Relaxed structures from a DFT study of interstitial H at the coincidence interface of Si-terminated CoSi2(111) with Si-terminated 3C-SiC(111)

They can include metastable forms and reference structures, such as a clean host or a free molecule. Learned potentials proposed many of the starting structures, and made any amorphous part.

A slab (C52Co36HSi124, net moment 11.7 μB), relaxed in r2SCAN with the first 53 atoms held:
213
Lattice="11.2757 0 0 -5.6379 9.765 0 0 0 33.52" pbc="T T F"
Si 0.004 0 13.895
Si 6.061 1.487 14.012
Si 0.769 2.977 14.017
Si 3.901 3.776 14.012
Si 6.963 4.503 14.012
Si -1.332 5.278 14.03
Si 1.738 5.97 14.03
Si -3.438 7.615 14.017
Si -0.395 8.283 14.03
Si 2.681 8.939 14.017
Si 2.999 0.852 14.07
Si 9.044 2.168 14.07
Si 4.882 6.745 14.07
C 9.593 0.386 14.632
C 1.181 1.268 14.632
C -0.994 3.494 14.591
C 2.13 4.197 14.561
C -3.062 5.826 14.561
C 3.115 7.154 14.591
C 6.151 8.112 14.632
C -2.11 8.883 14.591
C 0.944 9.508 14.561
C 4.352 2.074 14.696
C 7.309 2.729 14.696
C 5.264 4.963 14.696
C 0.004 6.51 14.671
Si 5.642 3.255 16.244
Si 0.004 0 16.348
Si -1.45 3.329 16.417
Si 2.08 3.745 16.365
Si -3.429 6.095 16.365
Si 3.485 6.842 16.417
Si -2.024 9.36 16.417
Si 1.361 9.69 16.365
Si 0.004 6.51 16.596
Co 0.56 2.131 16.913
Co 3.724 2.077 16.869
Co 7.621 2.183 16.869
Co 5.58 5.505 16.869
Co -4.067 8.218 16.913
Co 3.518 9.182 16.913
Co -1.726 5.23 17.536
Co 1.977 5.653 17.536
Co -0.24 8.648 17.536
Si 2.005 0.775 17.835
Si 9.608 1.346 17.835
Si 5.312 7.645 17.835
Si 5.624 1.184 17.851
Si 0.259 4.25 17.872
Si 3.857 4.306 17.851
Si 7.444 4.276 17.851
Si -2.081 7.419 17.872
Si 1.834 7.861 17.872
H 0.005 0 4.987
Si 0.004 0 6.473
Si 3.038 0.754 6.505
Si 6.073 1.503 6.51
Si 9.11 2.25 6.505
Si 0.873 3.006 6.504
Si 3.909 3.758 6.51
Si 6.944 4.505 6.51
Si -1.298 5.259 6.497
Si 1.739 6.008 6.497
Si 4.779 6.761 6.505
Si -3.465 7.51 6.504
Si -0.428 8.264 6.497
Si 2.604 9.014 6.504
C 9.551 0.495 7.093
C 1.298 1.25 7.093
C 4.338 2.004 7.105
C 7.377 2.752 7.105
C -0.865 3.508 7.091
C 2.173 4.26 7.102
C 5.211 5.01 7.106
C -3.029 5.757 7.102
C 0.004 6.51 7.09
C 3.039 7.259 7.092
C 6.077 8.021 7.093
C -2.161 8.764 7.092
C 0.869 9.514 7.102
Si 9.54 0.494 8.992
Si 1.302 1.259 8.992
Si 4.335 2.006 9.009
Si 7.377 2.748 9.009
Si -0.865 3.507 8.995
Si 2.172 4.265 9.006
Si 5.213 5.011 9.009
Si -3.024 5.756 9.006
Si 0.004 6.51 8.995
Si 3.04 7.259 8.995
Si 6.084 8.012 8.992
Si -2.162 8.765 8.995
Si 0.865 9.51 9.006
C 4.766 0.251 9.622
C 7.806 0.99 9.615
C -0.441 1.755 9.597
C 2.599 2.514 9.615
C 5.642 3.255 9.615
C 8.681 3.999 9.622
C 0.433 4.761 9.609
C 3.478 5.516 9.622
C 6.522 6.262 9.615
C -1.725 7.013 9.609
C 1.304 7.757 9.609
C 4.345 8.502 9.597
C -3.891 9.274 9.597
Si 4.756 0.255 11.525
Si 7.802 0.971 11.514
Si -0.453 1.754 11.487
Si 2.584 2.526 11.514
Si 5.642 3.255 11.508
Si 8.683 3.988 11.525
Si 0.426 4.761 11.508
Si 3.487 5.523 11.525
Si 6.54 6.268 11.514
Si -1.722 7.02 11.508
Si 1.308 7.75 11.508
Si 4.352 8.493 11.487
Si -3.887 9.284 11.487
C 0.004 0 12.04
C 3.019 0.794 12.145
C 6.059 1.5 12.122
C 9.085 2.214 12.145
C 0.83 3.007 12.113
C 3.913 3.772 12.122
C 6.954 4.495 12.122
C -1.302 5.266 12.13
C 1.734 6.001 12.13
C 4.822 6.758 12.145
C -3.442 7.547 12.113
C -0.42 8.263 12.13
C 2.625 8.977 12.113
Si 0.162 2.141 19.316
Si 3.758 2.138 19.304
Si 7.552 2.183 19.304
Si 5.616 5.446 19.305
Si -3.858 8.558 19.317
Si 3.707 8.831 19.316
Si 1.871 5.364 19.683
Si -1.925 5.467 19.683
Si 0.062 8.706 19.683
Co 1.944 0.962 20.085
Co 5.684 1.139 20.128
Co 9.477 1.2 20.085
Co -0.041 4.298 20.15
Co 3.784 4.28 20.125
Co 7.456 4.351 20.127
Co 5.504 7.605 20.085
Co 1.94 7.58 20.151
Co -1.891 7.657 20.151
Si 0.004 0.001 20.915
Si 7.594 0.063 20.938
Si 1.899 3.161 20.937
Si 7.43 6.544 20.937
Si 3.814 0.045 20.997
Si 5.641 3.257 20.97
Si 9.337 3.279 20.996
Si 3.772 6.446 20.995
Si 0.003 6.511 21.005
Si 1.895 1.058 22.445
Si 9.423 1.105 22.445
Si 5.617 7.601 22.445
Si 5.657 1.095 22.478
Si 0 4.33 22.485
Si 3.769 4.325 22.477
Si 7.51 4.345 22.478
Si -1.877 7.606 22.486
Si 1.898 7.594 22.486
Co 0.008 -0.001 23.216
Co 7.544 0.003 23.213
Co 1.88 3.236 23.212
Co -3.765 6.526 23.213
Co 3.783 0.005 23.257
Co -1.885 3.266 23.256
Co 5.645 3.255 23.253
Co 0.007 6.51 23.252
Co 3.762 6.492 23.255
Si -0.002 2.169 24.03
Si 3.76 2.169 24.04
Si 7.528 2.166 24.04
Si 5.646 5.431 24.039
Si -3.747 8.688 24.032
Si 3.77 8.672 24.03
Si -1.88 5.439 24.053
Si 1.876 5.412 24.052
Si 0.022 8.678 24.054
Si 0.007 -0.001 25.533
Si 7.528 0 25.531
Si 1.884 3.251 25.53
Si -3.753 6.513 25.531
Si 0.007 6.509 25.547
Si -1.873 3.26 25.554
Si 5.644 3.254 25.562
Si 3.76 6.507 25.552
Si -1.867 9.761 25.554
Co 0.009 2.167 26.315
Co 3.763 2.173 26.323
Co 7.522 2.166 26.324
Co -1.881 5.433 26.343
Co 1.884 5.413 26.342
Co 5.649 5.425 26.323
Co -3.755 8.679 26.317
Co 0.019 8.682 26.343
Co 3.767 8.682 26.316
Si 1.888 1.082 26.974
Si 5.643 1.084 26.991
Si 9.405 1.086 26.975
Si -0.002 4.337 26.996
Si 3.768 4.341 26.989
Si 7.525 4.338 26.99
Si -1.869 7.604 26.997
Si 1.894 7.587 26.996
Si 5.643 7.595 26.974

A slab (C52Co36HSi124, net moment 12.7 μB), relaxed in r2SCAN with the first 53 atoms held:
213
Lattice="11.2757 0 0 -5.6379 9.765 0 0 0 33.52" pbc="T T F"
Si 0.004 0 13.895
Si 6.061 1.487 14.012
Si 0.769 2.977 14.017
Si 3.901 3.776 14.012
Si 6.963 4.503 14.012
Si -1.332 5.278 14.03
Si 1.738 5.97 14.03
Si -3.438 7.615 14.017
Si -0.395 8.283 14.03
Si 2.681 8.939 14.017
Si 2.999 0.852 14.07
Si 9.044 2.168 14.07
Si 4.882 6.745 14.07
C 9.593 0.386 14.632
C 1.181 1.268 14.632
C -0.994 3.494 14.591
C 2.13 4.197 14.561
C -3.062 5.826 14.561
C 3.115 7.154 14.591
C 6.151 8.112 14.632
C -2.11 8.883 14.591
C 0.944 9.508 14.561
C 4.352 2.074 14.696
C 7.309 2.729 14.696
C 5.264 4.963 14.696
C 0.004 6.51 14.671
Si 5.642 3.255 16.244
Si 0.004 0 16.348
Si -1.45 3.329 16.417
Si 2.08 3.745 16.365
Si -3.429 6.095 16.365
Si 3.485 6.842 16.417
Si -2.024 9.36 16.417
Si 1.361 9.69 16.365
Si 0.004 6.51 16.596
Co 0.56 2.131 16.913
Co 3.724 2.077 16.869
Co 7.621 2.183 16.869
Co 5.58 5.505 16.869
Co -4.067 8.218 16.913
Co 3.518 9.182 16.913
Co -1.726 5.23 17.536
Co 1.977 5.653 17.536
Co -0.24 8.648 17.536
Si 2.005 0.775 17.835
Si 9.608 1.346 17.835
Si 5.312 7.645 17.835
Si 5.624 1.184 17.851
Si 0.259 4.25 17.872
Si 3.857 4.306 17.851
Si 7.444 4.276 17.851
Si -2.081 7.419 17.872
Si 1.834 7.861 17.872
Si 0.004 0 6.501
Si 3.04 0.754 6.501
Si 6.073 1.503 6.509
Si 9.109 2.253 6.501
Si 0.873 3.01 6.5
Si 3.908 3.757 6.509
Si 6.943 4.505 6.509
Si -1.298 5.259 6.496
Si 1.738 6.008 6.496
Si 4.776 6.759 6.501
Si -3.462 7.508 6.5
Si -0.429 8.264 6.496
Si 2.601 9.013 6.5
C 9.542 0.498 7.093
C 1.304 1.256 7.093
C 4.339 2.004 7.105
C 7.377 2.753 7.105
C -0.865 3.507 7.09
C 2.173 4.26 7.102
C 5.21 5.009 7.106
C -3.029 5.757 7.102
C 0.004 6.51 7.09
C 3.039 7.26 7.091
C 6.079 8.012 7.093
C -2.163 8.764 7.091
C 0.868 9.514 7.102
Si 9.54 0.494 8.995
Si 1.302 1.26 8.995
Si 4.335 2.006 9.009
Si 7.377 2.749 9.009
Si -0.866 3.507 8.993
Si 2.172 4.265 9.006
Si 5.213 5.011 9.009
Si -3.025 5.756 9.006
Si 0.004 6.51 8.994
Si 3.039 7.259 8.993
Si 6.083 8.012 8.995
Si -2.162 8.765 8.994
Si 0.864 9.51 9.006
C 4.766 0.251 9.622
C 7.804 0.991 9.616
C -0.442 1.755 9.596
C 2.599 2.515 9.616
C 5.642 3.255 9.615
C 8.681 3.999 9.622
C 0.433 4.761 9.609
C 3.478 5.516 9.622
C 6.522 6.26 9.616
C -1.726 7.013 9.609
C 1.304 7.757 9.609
C 4.344 8.502 9.596
C -3.891 9.274 9.596
Si 4.756 0.255 11.525
Si 7.801 0.972 11.515
Si -0.453 1.754 11.487
Si 2.584 2.527 11.515
Si 5.642 3.255 11.508
Si 8.683 3.988 11.525
Si 0.425 4.761 11.507
Si 3.486 5.523 11.525
Si 6.539 6.268 11.515
Si -1.722 7.02 11.507
Si 1.308 7.75 11.507
Si 4.352 8.493 11.487
Si -3.887 9.284 11.487
C 0.004 0 12.04
C 3.018 0.794 12.145
C 6.059 1.5 12.123
C 9.085 2.214 12.145
C 0.829 3.007 12.112
C 3.913 3.772 12.123
C 6.954 4.494 12.123
C -1.302 5.266 12.13
C 1.734 6.001 12.13
C 4.822 6.758 12.145
C -3.442 7.547 12.113
C -0.421 8.263 12.13
C 2.625 8.976 12.112
Si 0.161 2.14 19.319
Si 3.757 2.136 19.303
Si 7.551 2.18 19.304
Si 5.617 5.445 19.303
Si -3.857 8.557 19.316
Si 3.706 8.829 19.317
Si 1.87 5.36 19.683
Si -1.923 5.465 19.684
Si 0.06 8.703 19.684
Co 1.945 0.96 20.086
Co 5.682 1.135 20.126
Co 9.474 1.196 20.088
Co 3.784 4.278 20.122
Co 7.457 4.35 20.124
Co 1.938 7.577 20.146
Co 5.505 7.604 20.082
Co -0.041 4.296 20.155
Co -1.892 7.655 20.151
Si 7.591 0.059 20.945
Si 1.9 3.158 20.937
Si 7.43 6.542 20.935
Si -5.635 9.764 20.915
Si 3.812 0.042 21.004
Si 5.641 3.255 20.967
Si 9.336 3.277 20.998
Si 3.772 6.444 20.989
Si 0.002 6.51 21.011
Si 1.897 1.055 22.449
Si 5.618 7.6 22.441
Si 5.656 1.092 22.476
Si 9.417 1.101 22.451
Si -0.002 4.332 22.493
Si 3.769 4.322 22.472
Si 7.508 4.343 22.473
Si -1.877 7.606 22.486
Si 1.898 7.592 22.48
Co 1.88 3.235 23.21
Co 5.645 3.252 23.247
Co -3.764 6.524 23.209
Co 3.762 6.49 23.244
Co -5.633 9.762 23.213
Co 1.898 9.761 23.226
Co 3.787 0.001 23.265
Co 9.385 3.266 23.258
Co 0.006 6.517 23.261
Si -0.003 2.168 24.027
Si 3.761 2.168 24.043
Si 7.525 2.165 24.045
Si 5.646 5.427 24.029
Si -3.748 8.685 24.032
Si 3.769 8.667 24.033
Si -1.882 5.438 24.055
Si 1.878 5.411 24.052
Si 0.016 8.679 24.08
Si 1.881 3.255 25.528
Si 3.782 6.492 25.529
Si 7.514 6.51 25.524
Si 1.89 9.758 25.535
Si 5.636 9.76 25.529
Si -1.88 3.26 25.557
Si 5.64 3.259 25.552
Si 0.01 6.508 25.551
Si -1.858 9.754 25.564
Co 0.006 2.165 26.309
Co 3.756 2.172 26.328
Co 7.517 2.155 26.334
Co -1.875 5.436 26.348
Co 1.885 5.425 26.345
Co 5.652 5.42 26.314
Co -3.761 8.683 26.318
Co 3.756 8.671 26.322
Co 0.015 8.68 26.436
Si 1.876 1.086 26.976
Si 5.63 1.125 26.979
Si 9.412 1.082 26.973
Si 0.003 4.328 26.989
Si 3.769 4.341 26.995
Si 7.523 4.336 27
Si -1.916 7.589 26.982
Si 1.928 7.565 27
Si 5.642 7.589 26.982
H 0.638 8.321 27.854
